Relaxed surfaces of Ti2Ni3Sb3 (Imm2)

Miller indices refer to the conventional cell with roughly a = 4.1 Å, b = 12.4 Å, c = 5.8 Å. A slab's termination, or an adsorbate's site, needn't be the most stable one. Unless it was free, the lattice is the bulk crystal's, which may come from another functional.

A (010) slab (12 Ni, 12 Sb and 8 Ti atoms), relaxed in r2SCAN:
32
Lattice="4.0589 0 0 0 11.7253 0 0 0 27.2773" pbc="T T F"
Sb 0 3.017 7.323
Ni 2.029 1.644 7.521
Sb 2.029 5.942 9.282
Sb 2.029 11.619 9.297
Ti 2.029 2.956 9.443
Ni 0 4.366 9.467
Ti 2.029 8.718 9.624
Ni 0 10.117 9.659
Ni 2.029 1.394 11.398
Ti 0 5.816 11.515
Ni 2.029 7.253 11.492
Ti 0 11.71 11.503
Sb 0 2.93 11.639
Sb 0 8.756 11.778
Sb 2.029 0.166 13.639
Ni 0 4.487 13.639
Sb 2.029 5.919 13.639
Ni 0 10.445 13.639
Sb 0 8.756 15.5
Sb 0 2.93 15.639
Ti 0 5.816 15.762
Ni 2.029 7.253 15.786
Ti 0 11.71 15.774
Ni 2.029 1.394 15.879
Ni 0 10.117 17.619
Ti 2.029 8.718 17.653
Ti 2.029 2.956 17.835
Ni 0 4.366 17.81
Sb 2.029 5.942 17.995
Sb 2.029 11.619 17.98
Ni 2.029 1.644 19.757
Sb 0 3.017 19.954

A (010) slab with H added as an adsorbate (1 H, 24 Ni, 24 Sb and 16 Ti atoms), relaxed in r2SCAN with the first 36 atoms held:
65
Lattice="8.1178 0 0 0 11.7253 0 0 0 27.2773" pbc="T T F"
Sb 0 3.017 6.073
Sb 4.059 3.017 6.073
Ni 2.029 1.644 6.271
Ni 6.088 1.644 6.271
Sb 2.029 5.942 8.032
Sb 6.088 5.942 8.032
Sb 2.029 11.619 8.047
Sb 6.088 11.619 8.047
Ti 2.029 2.956 8.193
Ti 6.088 2.956 8.193
Ni 0 4.366 8.217
Ni 4.059 4.366 8.217
Ti 2.029 8.718 8.374
Ti 6.088 8.718 8.374
Ni 0 10.117 8.409
Ni 4.059 10.117 8.409
Ni 2.029 1.394 10.148
Ni 6.088 1.394 10.148
Ni 2.029 7.253 10.242
Ni 6.088 7.253 10.242
Ti 0 5.816 10.265
Ti 4.059 5.816 10.265
Ti 0 11.71 10.253
Ti 4.059 11.71 10.253
Sb 0 2.93 10.389
Sb 4.059 2.93 10.389
Sb 0 8.756 10.528
Sb 4.059 8.756 10.528
Sb 2.029 0.166 12.389
Sb 6.088 0.166 12.389
Ni 0 4.487 12.389
Ni 4.059 4.487 12.389
Sb 2.029 5.919 12.389
Sb 6.088 5.919 12.389
Ni 0 10.445 12.389
Ni 4.059 10.445 12.389
Sb 4.059 8.769 14.22
Sb 0 8.757 14.287
Sb 0 2.93 14.385
Sb 4.059 2.923 14.383
Ti 0 5.82 14.51
Ti 4.059 5.813 14.511
Ni 2.039 7.253 14.541
Ni 6.079 7.253 14.541
Ti 0 11.7 14.526
Ti 4.059 11.703 14.523
Ni 2.024 1.389 14.627
Ni 6.093 1.389 14.627
Ti 2.083 8.712 16.422
Ti 6.035 8.712 16.422
Ni 0 10.115 16.401
Ni 4.059 10.098 16.403
Ti 2.021 2.952 16.575
Ti 6.097 2.952 16.575
Ni 4.059 4.349 16.557
Ni 0 4.373 16.556
Sb 2.035 5.93 16.738
Sb 6.083 5.93 16.738
Sb 2.034 11.625 16.713
Sb 6.084 11.625 16.713
H 4.059 8.861 17.392
Ni 2.003 1.638 18.502
Ni 6.115 1.638 18.502
Sb 4.059 2.97 18.68
Sb 0 3.057 18.714

A (010) slab with N added as an adsorbate (1 N, 24 Ni, 24 Sb and 16 Ti atoms), relaxed in r2SCAN with the first 36 atoms held:
65
Lattice="8.1178 0 0 0 11.7253 0 0 0 27.2773" pbc="T T F"
Sb 0 3.017 6.073
Sb 4.059 3.017 6.073
Ni 2.029 1.644 6.271
Ni 6.088 1.644 6.271
Sb 2.029 5.942 8.032
Sb 6.088 5.942 8.032
Sb 2.029 11.619 8.047
Sb 6.088 11.619 8.047
Ti 2.029 2.956 8.193
Ti 6.088 2.956 8.193
Ni 0 4.366 8.217
Ni 4.059 4.366 8.217
Ti 2.029 8.718 8.374
Ti 6.088 8.718 8.374
Ni 0 10.117 8.409
Ni 4.059 10.117 8.409
Ni 2.029 1.394 10.148
Ni 6.088 1.394 10.148
Ni 2.029 7.253 10.242
Ni 6.088 7.253 10.242
Ti 0 5.816 10.265
Ti 4.059 5.816 10.265
Ti 0 11.71 10.253
Ti 4.059 11.71 10.253
Sb 0 2.93 10.389
Sb 4.059 2.93 10.389
Sb 0 8.756 10.528
Sb 4.059 8.756 10.528
Sb 2.029 0.166 12.389
Sb 6.088 0.166 12.389
Ni 0 4.487 12.389
Ni 4.059 4.487 12.389
Sb 2.029 5.919 12.389
Sb 6.088 5.919 12.389
Ni 0 10.445 12.389
Ni 4.059 10.445 12.389
Sb 0 8.771 14.183
Sb 0 2.926 14.37
Sb 4.059 2.926 14.372
Sb 4.059 8.747 14.384
Ti 0 0.025 14.497
Ti 0 5.808 14.536
Ti 4.059 5.827 14.513
Ti 4.059 11.678 14.54
Ni 2.04 1.401 14.604
Ni 6.078 1.401 14.604
Ni 1.991 7.237 14.565
Ni 6.127 7.237 14.565
Ni 4.059 10.161 16.438
Ni 0 10.28 16.361
Ti 2.037 2.919 16.565
Ti 6.08 2.919 16.565
Ni 0 4.296 16.56
Ni 4.059 4.324 16.553
Ti 1.766 8.577 16.594
Ti 6.352 8.577 16.594
Sb 2.035 5.846 16.744
Sb 6.083 5.846 16.744
Sb 2.05 11.635 16.684
Sb 6.067 11.635 16.684
N 0 8.592 17.223
Ni 2.05 1.605 18.5
Ni 6.068 1.605 18.5
Sb 0 2.939 18.683
Sb 4.059 3.009 18.706

A (010) slab (24 Ni, 24 Sb and 16 Ti atoms), relaxed in r2SCAN with the first 36 atoms held:
64
Lattice="8.1178 0 0 0 11.7253 0 0 0 27.2773" pbc="T T F"
Sb 0 3.017 6.073
Sb 4.059 3.017 6.073
Ni 2.029 1.644 6.271
Ni 6.088 1.644 6.271
Sb 2.029 5.942 8.032
Sb 6.088 5.942 8.032
Sb 2.029 11.619 8.047
Sb 6.088 11.619 8.047
Ti 2.029 2.956 8.193
Ti 6.088 2.956 8.193
Ni 0 4.366 8.217
Ni 4.059 4.366 8.217
Ti 2.029 8.718 8.374
Ti 6.088 8.718 8.374
Ni 0 10.117 8.409
Ni 4.059 10.117 8.409
Ni 2.029 1.394 10.148
Ni 6.088 1.394 10.148
Ni 2.029 7.253 10.242
Ni 6.088 7.253 10.242
Ti 0 5.816 10.265
Ti 4.059 5.816 10.265
Ti 0 11.71 10.253
Ti 4.059 11.71 10.253
Sb 0 2.93 10.389
Sb 4.059 2.93 10.389
Sb 0 8.756 10.528
Sb 4.059 8.756 10.528
Sb 2.029 0.166 12.389
Sb 6.088 0.166 12.389
Ni 0 4.487 12.389
Ni 4.059 4.487 12.389
Sb 2.029 5.919 12.389
Sb 6.088 5.919 12.389
Ni 0 10.445 12.389
Ni 4.059 10.445 12.389
Sb 0 8.756 14.249
Sb 4.059 8.756 14.25
Sb 0 2.929 14.386
Sb 4.059 2.931 14.388
Ti 0 5.815 14.512
Ti 4.059 5.816 14.51
Ni 2.029 7.252 14.536
Ni 6.089 7.252 14.536
Ti 0 11.713 14.523
Ti 4.059 11.708 14.526
Ni 2.03 1.393 14.629
Ni 6.088 1.393 14.629
Ti 2.028 8.717 16.404
Ti 6.09 8.717 16.404
Ni 0 10.116 16.368
Ni 4.059 10.117 16.368
Ti 2.03 2.954 16.582
Ti 6.088 2.954 16.582
Ni 0 4.36 16.56
Ni 4.059 4.365 16.561
Sb 2.029 5.938 16.742
Sb 6.089 5.938 16.742
Sb 2.028 11.618 16.73
Sb 6.09 11.618 16.73
Ni 2.034 1.643 18.506
Ni 6.084 1.643 18.506
Sb 0 3.014 18.709
Sb 4.059 3.027 18.711
